Relaxed structures from a DFT study of TaCp(CO)2 adsorbed on Al-terminated Al3Ta(110)

They can include metastable forms and reference structures, such as a clean host or a free molecule. Learned potentials proposed many of the starting structures, and made any amorphous part.

A slab (Al88C7H5O2Ta25), relaxed in rev-vdW-DF2 with the first 64 atoms held:
127
Lattice="13.8361 0 0 -3.2695 13.4442 0 0 0 27.5" pbc="T T F"
Al 2.39 0.84 6
Al 9.308 0.84 6
Al 0.252 2.521 6
Al 7.17 2.521 6
Al 5.032 4.201 6
Al 11.95 4.201 6
Al 2.893 5.882 6
Al 9.811 5.882 6
Al 0.755 7.562 6
Al 7.673 7.562 6
Al -1.383 9.243 6
Al 5.535 9.243 6
Al 3.397 10.923 6
Al 10.315 10.923 6
Al 1.259 12.604 6
Al 8.177 12.604 6
Al 0 0 7.36
Ta 6.918 0 7.36
Al 4.78 1.681 7.36
Ta 11.698 1.681 7.36
Ta 2.642 3.361 7.36
Al 9.56 3.361 7.36
Al 0.503 5.042 7.36
Ta 7.421 5.042 7.36
Ta -1.635 6.722 7.36
Al 5.283 6.722 7.36
Ta 3.145 8.403 7.36
Al 10.063 8.403 7.36
Al 1.007 10.083 7.36
Ta 7.925 10.083 7.36
Ta -1.131 11.764 7.36
Al 5.787 11.764 7.36
Al 2.39 0.84 8.72
Al 9.308 0.84 8.72
Al 0.252 2.521 8.72
Al 7.17 2.521 8.72
Al 5.032 4.201 8.72
Al 11.95 4.201 8.72
Al 2.893 5.882 8.72
Al 9.811 5.882 8.72
Al 0.755 7.562 8.72
Al 7.673 7.562 8.72
Al -1.383 9.243 8.72
Al 5.535 9.243 8.72
Al 3.397 10.923 8.72
Al 10.315 10.923 8.72
Al 1.259 12.604 8.72
Al 8.177 12.604 8.72
Ta 0 0 10.079
Al 6.918 0 10.079
Ta 4.78 1.681 10.079
Al 11.698 1.681 10.079
Al 2.642 3.361 10.079
Ta 9.56 3.361 10.079
Ta 0.503 5.042 10.079
Al 7.421 5.042 10.079
Al -1.635 6.722 10.079
Ta 5.283 6.722 10.079
Al 3.145 8.403 10.079
Ta 10.063 8.403 10.079
Ta 1.007 10.083 10.079
Al 7.925 10.083 10.079
Al -1.131 11.764 10.079
Ta 5.787 11.764 10.079
Al 2.388 0.843 11.39
Al 9.303 0.833 11.418
Al 0.25 2.526 11.416
Al 7.166 2.512 11.417
Al 5.033 4.199 11.412
Al 11.955 4.208 11.418
Al 2.895 5.884 11.409
Al 9.819 5.888 11.417
Al 0.763 7.574 11.438
Al 7.676 7.561 11.412
Al 5.533 9.241 11.409
Al -1.373 9.262 11.433
Al 3.388 10.913 11.438
Al 10.312 10.925 11.39
Al 1.242 12.59 11.433
Al 8.171 12.604 11.416
Ta -1.17 11.794 12.731
Ta 11.691 1.686 12.791
Ta 2.644 3.365 12.794
Ta 7.431 5.034 12.787
Ta -1.607 6.751 12.794
Ta 3.16 8.391 12.774
Ta 7.922 10.08 12.794
Ta 3.627 13.411 12.794
Al 13.817 0.015 12.981
Al 4.77 1.67 13.019
Al 9.561 3.36 13.01
Al 0.516 5.058 13.025
Al 5.301 6.708 12.984
Al 10.071 8.415 13.019
Al 1.003 10.086 12.981
Al 5.774 11.748 13.025
Al 2.355 0.839 14.005
Al 5.049 4.192 14.049
Al 2.937 5.886 14.034
Al 7.686 7.547 14.049
Al 5.541 9.2 14.034
Al 10.307 10.957 14.005
Al 9.283 0.828 14.054
Al 0.24 2.53 14.055
Al 7.168 2.493 14.052
Al 11.955 4.229 14.054
Al 9.838 5.89 14.052
Al -1.391 9.276 14.106
Al 1.224 12.604 14.107
Al 8.165 12.613 14.055
Al 0.799 7.532 14.202
Al 3.436 10.888 14.203
C 0.14 9.257 15.934
C 1.603 11.12 15.934
Ta -0.359 11.155 15.937
O 0.65 8.116 16.044
O 2.833 10.895 16.044
H -2.891 13.145 16.299
C -2.183 12.588 16.91
H 2.75 0.617 17.221
H 10.613 10.623 17.217
C -2.356 11.258 17.385
C -0.932 13.068 17.387
C -1.211 10.918 18.168
C -0.333 12.034 18.17
H -1.048 9.976 18.684
H 0.62 12.097 18.687

A slab (Al88C7H5O2Ta25), relaxed in rev-vdW-DF2 with the first 64 atoms held:
127
Lattice="13.8361 0 0 -3.2695 13.4442 0 0 0 27.5" pbc="T T F"
Al 2.39 0.84 6
Al 9.308 0.84 6
Al 0.252 2.521 6
Al 7.17 2.521 6
Al 5.032 4.201 6
Al 11.95 4.201 6
Al 2.893 5.882 6
Al 9.811 5.882 6
Al 0.755 7.562 6
Al 7.673 7.562 6
Al -1.383 9.243 6
Al 5.535 9.243 6
Al 3.397 10.923 6
Al 10.315 10.923 6
Al 1.259 12.604 6
Al 8.177 12.604 6
Al 0 0 7.36
Ta 6.918 0 7.36
Al 4.78 1.681 7.36
Ta 11.698 1.681 7.36
Ta 2.642 3.361 7.36
Al 9.56 3.361 7.36
Al 0.503 5.042 7.36
Ta 7.421 5.042 7.36
Ta -1.635 6.722 7.36
Al 5.283 6.722 7.36
Ta 3.145 8.403 7.36
Al 10.063 8.403 7.36
Al 1.007 10.083 7.36
Ta 7.925 10.083 7.36
Ta -1.131 11.764 7.36
Al 5.787 11.764 7.36
Al 2.39 0.84 8.72
Al 9.308 0.84 8.72
Al 0.252 2.521 8.72
Al 7.17 2.521 8.72
Al 5.032 4.201 8.72
Al 11.95 4.201 8.72
Al 2.893 5.882 8.72
Al 9.811 5.882 8.72
Al 0.755 7.562 8.72
Al 7.673 7.562 8.72
Al -1.383 9.243 8.72
Al 5.535 9.243 8.72
Al 3.397 10.923 8.72
Al 10.315 10.923 8.72
Al 1.259 12.604 8.72
Al 8.177 12.604 8.72
Ta 0 0 10.079
Al 6.918 0 10.079
Ta 4.78 1.681 10.079
Al 11.698 1.681 10.079
Al 2.642 3.361 10.079
Ta 9.56 3.361 10.079
Ta 0.503 5.042 10.079
Al 7.421 5.042 10.079
Al -1.635 6.722 10.079
Ta 5.283 6.722 10.079
Al 3.145 8.403 10.079
Ta 10.063 8.403 10.079
Ta 1.007 10.083 10.079
Al 7.925 10.083 10.079
Al -1.131 11.764 10.079
Ta 5.787 11.764 10.079
Al 2.39 0.846 11.411
Al 9.306 0.838 11.419
Al 0.249 2.523 11.415
Al 7.173 2.516 11.413
Al 5.035 4.181 11.436
Al 11.951 4.204 11.419
Al 2.889 5.886 11.412
Al 9.817 5.88 11.413
Al 7.693 7.564 11.436
Al -1.381 9.245 11.413
Al 5.53 9.246 11.412
Al 10.309 10.922 11.411
Al 1.257 12.601 11.413
Al 8.174 12.606 11.415
Al 0.762 7.57 11.464
Al 3.391 10.915 11.464
Al 5.352 6.668 12.696
Ta 11.687 1.689 12.798
Ta 2.619 3.361 12.773
Ta 7.453 5.017 12.787
Ta -1.637 6.744 12.812
Ta 3.197 8.361 12.828
Ta 7.92 10.105 12.773
Ta -1.154 11.781 12.777
Ta 3.627 13.441 12.813
Al 13.821 0.012 12.996
Al 4.761 1.697 13.023
Al 9.567 3.356 13.027
Al 0.509 5.079 13.007
Al 10.043 8.418 13.023
Al 0.994 10.093 12.983
Al 5.751 11.749 13.008
Al 2.366 0.862 14.047
Al 7.163 2.508 14.049
Al 9.822 5.892 14.048
Al -1.427 9.294 14.046
Al 10.288 10.942 14.047
Al 1.198 12.634 14.046
Al 9.294 0.833 14.064
Al 0.241 2.539 14.053
Al 11.954 4.217 14.064
Al 5.052 4.257 14.128
Al 2.955 5.77 14.082
Al 7.625 7.53 14.128
Al 5.658 9.209 14.084
Al 8.156 12.61 14.053
Al 0.656 7.631 14.219
Al 3.307 11.002 14.22
C 2.925 7.656 15.011
C 3.817 8.789 15.013
Ta 5.062 6.894 15.355
O 1.705 7.559 15.695
O 3.622 9.999 15.695
H 7.238 5.319 16.907
C 6.369 5.933 17.131
H 4.707 4.426 17.251
C 5.03 5.463 17.278
C 6.371 7.349 17.31
H 7.244 7.997 17.304
C 4.2 6.594 17.548
C 5.026 7.755 17.569
H 3.121 6.584 17.685
H 4.681 8.776 17.718

A slab (Al88C7H5O2Ta25), relaxed in rev-vdW-DF2 with the first 64 atoms held:
127
Lattice="13.8361 0 0 -3.2695 13.4442 0 0 0 27.5" pbc="T T F"
Al 2.39 0.84 6
Al 9.308 0.84 6
Al 0.252 2.521 6
Al 7.17 2.521 6
Al 5.032 4.201 6
Al 11.95 4.201 6
Al 2.893 5.882 6
Al 9.811 5.882 6
Al 0.755 7.562 6
Al 7.673 7.562 6
Al -1.383 9.243 6
Al 5.535 9.243 6
Al 3.397 10.923 6
Al 10.315 10.923 6
Al 1.259 12.604 6
Al 8.177 12.604 6
Al 0 0 7.36
Ta 6.918 0 7.36
Al 4.78 1.681 7.36
Ta 11.698 1.681 7.36
Ta 2.642 3.361 7.36
Al 9.56 3.361 7.36
Al 0.503 5.042 7.36
Ta 7.421 5.042 7.36
Ta -1.635 6.722 7.36
Al 5.283 6.722 7.36
Ta 3.145 8.403 7.36
Al 10.063 8.403 7.36
Al 1.007 10.083 7.36
Ta 7.925 10.083 7.36
Ta -1.131 11.764 7.36
Al 5.787 11.764 7.36
Al 2.39 0.84 8.72
Al 9.308 0.84 8.72
Al 0.252 2.521 8.72
Al 7.17 2.521 8.72
Al 5.032 4.201 8.72
Al 11.95 4.201 8.72
Al 2.893 5.882 8.72
Al 9.811 5.882 8.72
Al 0.755 7.562 8.72
Al 7.673 7.562 8.72
Al -1.383 9.243 8.72
Al 5.535 9.243 8.72
Al 3.397 10.923 8.72
Al 10.315 10.923 8.72
Al 1.259 12.604 8.72
Al 8.177 12.604 8.72
Ta 0 0 10.079
Al 6.918 0 10.079
Ta 4.78 1.681 10.079
Al 11.698 1.681 10.079
Al 2.642 3.361 10.079
Ta 9.56 3.361 10.079
Ta 0.503 5.042 10.079
Al 7.421 5.042 10.079
Al -1.635 6.722 10.079
Ta 5.283 6.722 10.079
Al 3.145 8.403 10.079
Ta 10.063 8.403 10.079
Ta 1.007 10.083 10.079
Al 7.925 10.083 10.079
Al -1.131 11.764 10.079
Ta 5.787 11.764 10.079
Al 2.389 0.844 11.415
Al 9.312 0.846 11.412
Al 7.168 2.525 11.415
Al 5.03 4.201 11.415
Al 11.951 4.21 11.401
Al 2.885 5.878 11.417
Al 0.748 7.559 11.411
Al 7.672 7.557 11.413
Al -1.387 9.237 11.389
Al 5.535 9.241 11.415
Al 3.395 10.922 11.415
Al 10.314 10.92 11.413
Al 1.26 12.604 11.414
Al 8.185 12.604 11.412
Al 0.25 2.522 11.452
Al 9.82 5.885 11.478
Ta 6.928 0.006 12.798
Ta 11.712 1.685 12.757
Ta 2.64 3.352 12.789
Ta 7.416 5.047 12.783
Ta -1.633 6.74 12.778
Ta 3.137 8.394 12.806
Ta 7.922 10.08 12.793
Ta -1.13 11.762 12.794
Al 0.015 0.024 13.038
Al 4.788 1.682 13.002
Al 9.544 3.362 12.957
Al 0.48 5.008 12.964
Al 5.275 6.716 13.008
Al 10.044 8.381 12.993
Al 1 10.07 13.021
Al 5.794 11.768 13.011
Al 11.901 4.122 14.03
Al 5.033 4.198 14.049
Al 0.718 7.512 14.043
Al -1.406 9.236 13.997
Al 10.306 10.926 14.043
Al 1.269 12.606 14.049
Al 8.184 12.625 14.046
Al 2.413 0.842 14.053
Al 9.34 0.853 14.055
Al 7.178 2.534 14.066
Al 2.882 5.861 14.058
Al 7.665 7.553 14.058
Al 5.532 9.238 14.053
Al 3.399 10.924 14.052
Al 0.284 2.504 14.249
Al 9.815 5.877 14.2
O -0.056 3.153 16.039
C -0.813 4.166 15.981
Ta 11.911 5.777 16.095
C 10.403 4.471 16.475
H 11.017 8.774 16.727
O 9.581 3.704 16.818
H -0.134 8.389 16.764
C -0.881 7.74 17.216
C 11.545 7.954 17.211
C -0.611 6.569 17.976
C 10.947 6.925 17.987
H 0.37 6.144 18.168
H 9.885 6.819 18.194
C 11.985 6.063 18.46
H 11.852 5.189 19.09

A slab (Al88C7H5O2Ta25), relaxed in rev-vdW-DF2 with the first 64 atoms held:
127
Lattice="13.8361 0 0 -3.2695 13.4442 0 0 0 27.5" pbc="T T F"
Al 2.39 0.84 6
Al 9.308 0.84 6
Al 0.252 2.521 6
Al 7.17 2.521 6
Al 5.032 4.201 6
Al 11.95 4.201 6
Al 2.893 5.882 6
Al 9.811 5.882 6
Al 0.755 7.562 6
Al 7.673 7.562 6
Al -1.383 9.243 6
Al 5.535 9.243 6
Al 3.397 10.923 6
Al 10.315 10.923 6
Al 1.259 12.604 6
Al 8.177 12.604 6
Al 0 0 7.36
Ta 6.918 0 7.36
Al 4.78 1.681 7.36
Ta 11.698 1.681 7.36
Ta 2.642 3.361 7.36
Al 9.56 3.361 7.36
Al 0.503 5.042 7.36
Ta 7.421 5.042 7.36
Ta -1.635 6.722 7.36
Al 5.283 6.722 7.36
Ta 3.145 8.403 7.36
Al 10.063 8.403 7.36
Al 1.007 10.083 7.36
Ta 7.925 10.083 7.36
Ta -1.131 11.764 7.36
Al 5.787 11.764 7.36
Al 2.39 0.84 8.72
Al 9.308 0.84 8.72
Al 0.252 2.521 8.72
Al 7.17 2.521 8.72
Al 5.032 4.201 8.72
Al 11.95 4.201 8.72
Al 2.893 5.882 8.72
Al 9.811 5.882 8.72
Al 0.755 7.562 8.72
Al 7.673 7.562 8.72
Al -1.383 9.243 8.72
Al 5.535 9.243 8.72
Al 3.397 10.923 8.72
Al 10.315 10.923 8.72
Al 1.259 12.604 8.72
Al 8.177 12.604 8.72
Ta 0 0 10.079
Al 6.918 0 10.079
Ta 4.78 1.681 10.079
Al 11.698 1.681 10.079
Al 2.642 3.361 10.079
Ta 9.56 3.361 10.079
Ta 0.503 5.042 10.079
Al 7.421 5.042 10.079
Al -1.635 6.722 10.079
Ta 5.283 6.722 10.079
Al 3.145 8.403 10.079
Ta 10.063 8.403 10.079
Ta 1.007 10.083 10.079
Al 7.925 10.083 10.079
Al -1.131 11.764 10.079
Ta 5.787 11.764 10.079
Al 2.392 0.838 11.39
Al 9.313 0.848 11.418
Al 0.268 2.535 11.433
Al 7.175 2.521 11.416
Al 5.034 4.2 11.391
Al 11.959 4.212 11.437
Al 2.883 5.863 11.433
Al 9.813 5.884 11.409
Al 0.747 7.551 11.438
Al 7.67 7.564 11.412
Al -1.385 9.241 11.409
Al 5.527 9.237 11.417
Al 3.391 10.917 11.418
Al 10.313 10.926 11.412
Al 1.26 12.599 11.417
Al 8.18 12.613 11.417
Ta 2.679 3.331 12.732
Ta 11.718 1.714 12.794
Ta 7.424 5.045 12.794
Ta 12.185 6.735 12.773
Ta 3.117 8.374 12.794
Ta 7.914 10.091 12.787
Ta -1.134 11.761 12.794
Ta 3.655 13.439 12.791
Al 0.01 0.012 13.02
Al 4.799 1.666 12.981
Al 9.572 3.377 13.025
Al 0.506 5.039 12.981
Al 5.274 6.71 13.02
Al 10.045 8.417 12.984
Al 0.994 10.068 13.025
Al 5.785 11.765 13.01
Al 2.424 0.842 14.006
Al 5.039 4.168 14.006
Al 9.804 5.926 14.034
Al 7.659 7.578 14.049
Al -1.427 9.239 14.034
Al 10.296 10.933 14.049
Al 9.333 0.853 14.054
Al 0.284 2.521 14.107
Al 7.181 2.512 14.055
Al 2.9 5.848 14.108
Al 5.508 9.235 14.053
Al 3.39 10.896 14.054
Al 1.27 12.596 14.055
Al 8.178 12.632 14.052
Al 11.908 4.237 14.201
Al 0.711 7.593 14.202
C -0.099 4.005 15.934
Ta 1.863 3.969 15.941
C 1.366 5.867 15.936
O 12.507 4.231 16.044
O 0.857 7.009 16.045
H 4.44 2.042 16.315
C 3.706 2.57 16.922
H 2.082 1.044 17.184
H 4.682 4.56 17.276
C 2.461 2.047 17.37
C 3.832 3.897 17.421
C 1.819 3.05 18.157
C 2.664 4.191 18.189
H 0.86 2.951 18.657
H 2.465 5.119 18.716
